Relaxed structures from a DFT study of one Ar atom in amorphous Al3O3N

They can include metastable forms, forms that only their symmetry keeps from distorting, and reference structures, such as a clean host or a free molecule. Many lattices were held, and may come from another functional. Learned potentials proposed many of the starting structures, and made any amorphous part.

A cell of the film with one added Ar (48 Al, 1 Ar, 16 N and 48 O atoms), relaxed in r2SCAN+rVV10:
113
Lattice="10.7521 0.0574 -0.0054 0.0575 10.6092 -0.0894 -0.0056 -0.0897 10.7715" pbc="T T T"
Al 10.455 10.419 0.042
Al 5.144 0.255 0.225
O 10.481 6.109 0.185
O 8.686 2.663 0.518
O 6.733 0.899 0.677
Al 6.931 2.69 0.664
O 0.342 8.667 0.737
Ar 8.213 5.222 0.985
O 5.661 9.375 1.042
O 3.966 7.035 1.069
O 4.071 1.349 1.205
Al 2.54 0.433 1.326
Al 5.435 5.66 1.489
O 9.524 0.479 1.58
N 2.909 4.097 1.649
Al 1.374 3.083 1.666
N 5.879 3.708 1.764
O 3.045 9.453 1.84
Al 7.146 10.14 1.76
Al 4.513 8.433 2.001
Al 1.492 8.583 2.017
Al 9.353 2.213 2.128
Al 4.295 2.876 2.19
O 8.453 8.965 2.236
O 10.602 3.542 2.362
O 6.549 6.821 2.372
O 1.796 1.552 2.502
Al 2.763 5.618 2.803
O 1.761 7.137 2.911
Al 8.146 7.377 2.99
O 0.731 9.807 2.999
Al 9.716 10.105 3.049
O 4.455 5.772 3.18
O 8.098 2.672 3.307
O 6.649 0.151 3.385
N 9.357 6.144 3.508
Al 6.489 3.411 3.556
Al 10.539 4.821 3.621
O 5.022 8.503 3.707
O 10.109 1.33 3.812
O 4.826 2.609 3.91
Al 1.092 0.742 3.995
Al 5.736 6.739 4.108
N 1.539 5.089 4.236
Al 5.587 10.062 4.39
N 6.652 4.853 4.662
O 7.401 7.637 4.659
O 9.433 9.603 4.719
Al 1.396 6.933 4.763
O 3.98 0.255 4.889
Al 9.037 2.239 4.944
Al 8.354 5.46 4.863
O 9.717 3.972 5.115
O 2.098 2.175 5.191
O 2.767 7.92 5.277
Al 4.062 2.078 5.464
Al 2.152 3.968 5.504
N 1.284 10.388 5.518
Al 8.027 9.024 5.585
Al 2.954 9.641 5.593
O 5.097 6.562 5.784
O 7.581 2.146 5.872
O 6.612 10.074 5.921
Al 5.418 4.836 6.043
O 0.151 7.408 5.951
N 3.811 3.933 6.247
Al 10.732 9.266 6.22
O 10.301 1.966 6.468
O 8.752 5.777 6.544
Al 1.2 1.291 6.609
Al 3.94 7.392 6.754
Al 6.744 1.067 6.894
Al 10.275 3.671 6.92
O 5.004 1.55 7.011
O 4.008 9.23 6.962
O 1.239 4.049 7.095
N 9.02 8.919 7.136
O 2.568 6.335 7.26
Al 9.472 7.173 7.383
O 6.227 4.587 7.648
O 1.152 9.09 7.833
Al 2.895 4.605 7.893
Al 7.905 4.973 7.884
N 2.082 1.193 8.183
Al 1.597 7.415 8.291
O 7.735 0.807 8.387
Al 5.077 9.151 8.412
Al 3.894 1.579 8.465
N 9.295 3.835 8.504
N 4.868 7.323 8.462
O 10.736 6.831 8.649
Al 8.286 9.693 8.623
N 8.245 6.431 8.972
O 6.752 8.922 9.052
Al 2.354 9.915 9.062
N 3.893 3.326 9.157
Al 5.565 4.146 9.301
Al 6.499 7.008 9.295
N 4.255 -0.037 9.422
Al 8.597 2.22 9.411
O 10.051 1.148 9.618
Al 0.995 1.569 9.624
Al 9.719 5.348 9.571
O 2.607 5.483 9.6
O 2.595 8.127 9.593
O 6.812 2.955 9.7
O 9.359 9.172 9.938
Al 3.879 6.783 9.997
N 5.568 5.664 10.369
Al 10.233 7.643 10.382
Al 2.811 4 10.516
O 1.298 2.998 10.631
N 1.464 0.13 10.665

A cell of the film (48 Al, 16 N and 48 O atoms), relaxed in r2SCAN+rVV10:
112
Lattice="10.7521 0.0574 -0.0054 0.0575 10.6092 -0.0894 -0.0056 -0.0897 10.7715" pbc="T T T"
Al 10.403 10.453 0.079
Al 5.206 0.299 0.227
O 9.227 6.418 0.472
O 8.705 2.939 0.561
O 6.802 0.959 0.658
Al 6.959 2.76 0.664
O 0.333 8.537 0.656
O 4.118 7.078 1.006
O 5.742 9.43 1.034
O 4.109 1.354 1.238
Al 2.573 0.421 1.345
Al 5.525 5.671 1.43
O 9.373 0.489 1.599
Al 1.433 3.043 1.738
N 2.958 4.076 1.701
Al 7.325 10.12 1.66
N 5.941 3.754 1.779
O 3.053 9.428 1.841
Al 1.483 8.546 1.96
Al 4.568 8.476 1.955
Al 8.51 6.971 2.149
O 8.568 8.808 2.083
Al 9.339 2.265 2.153
Al 4.372 2.891 2.216
O 6.761 6.673 2.266
O 10.656 3.506 2.406
O 1.822 1.498 2.554
Al 2.818 5.59 2.876
O 1.783 7.098 2.862
O 0.669 9.761 2.924
O 4.529 5.837 3.114
Al 9.639 10.023 3.075
O 6.922 0.046 3.358
O 8.14 2.717 3.37
N 9.425 6.079 3.43
Al 6.566 3.508 3.579
O 5.161 8.504 3.63
Al 10.548 4.728 3.739
O 10.086 1.258 3.841
O 4.911 2.63 3.933
Al 1.045 0.652 3.986
Al 5.813 6.766 4.085
N 1.583 5.08 4.274
Al 5.726 10.073 4.316
N 6.681 4.938 4.684
O 4.082 0.233 4.821
Al 8.233 5.936 4.786
Al 1.382 6.912 4.757
O 9.477 9.519 4.752
O 7.387 7.531 4.885
Al 9.08 2.231 4.984
O 10.01 3.78 5.176
O 2.757 7.911 5.24
O 2.129 2.133 5.253
Al 4.079 2.079 5.459
Al 3.022 9.633 5.518
N 1.322 10.333 5.514
Al 2.111 3.927 5.559
Al 8.063 8.973 5.615
O 5 6.571 5.733
O 7.622 2.213 5.931
O 6.682 10.103 5.884
Al 5.364 4.866 5.993
O 0.182 7.356 6.02
N 3.792 3.936 6.254
Al 10.759 9.216 6.267
O 8.933 5.69 6.419
Al 1.219 1.225 6.642
O 10.307 1.856 6.644
Al 3.858 7.381 6.742
Al 6.752 1.082 6.873
O 3.988 9.233 6.944
O 4.998 1.531 7.011
Al 10.306 3.606 6.995
O 1.259 4.002 7.19
N 9.052 8.861 7.18
O 2.49 6.348 7.34
Al 9.492 7.089 7.428
O 6.195 4.531 7.571
Al 7.89 4.909 7.613
Al 2.881 4.605 7.921
O 1.107 9.053 7.913
N 2.072 1.144 8.242
O 7.729 0.799 8.369
N 4.792 7.307 8.435
Al 5.02 9.143 8.406
Al 3.886 1.564 8.475
N 9.196 3.839 8.53
Al 1.536 7.387 8.45
Al 8.233 9.687 8.583
N 8.098 6.39 8.721
O 10.649 6.832 8.936
O 6.707 8.892 8.978
Al 2.321 9.913 9.104
N 3.891 3.326 9.159
Al 5.584 4.119 9.237
Al 6.431 6.976 9.17
Al 8.556 2.217 9.371
N 4.259 -0.034 9.455
O 10.017 1.206 9.725
Al 0.984 1.575 9.675
O 6.793 2.908 9.688
O 2.599 5.487 9.69
O 2.608 8.146 9.661
Al 9.095 5.28 9.794
Al 3.879 6.793 9.995
O 9.213 9.28 10.001
N 5.663 5.621 10.31
Al 9.958 7.72 10.391
Al 2.851 3.979 10.56
N 1.423 0.12 10.729
O 1.339 2.985 10.696
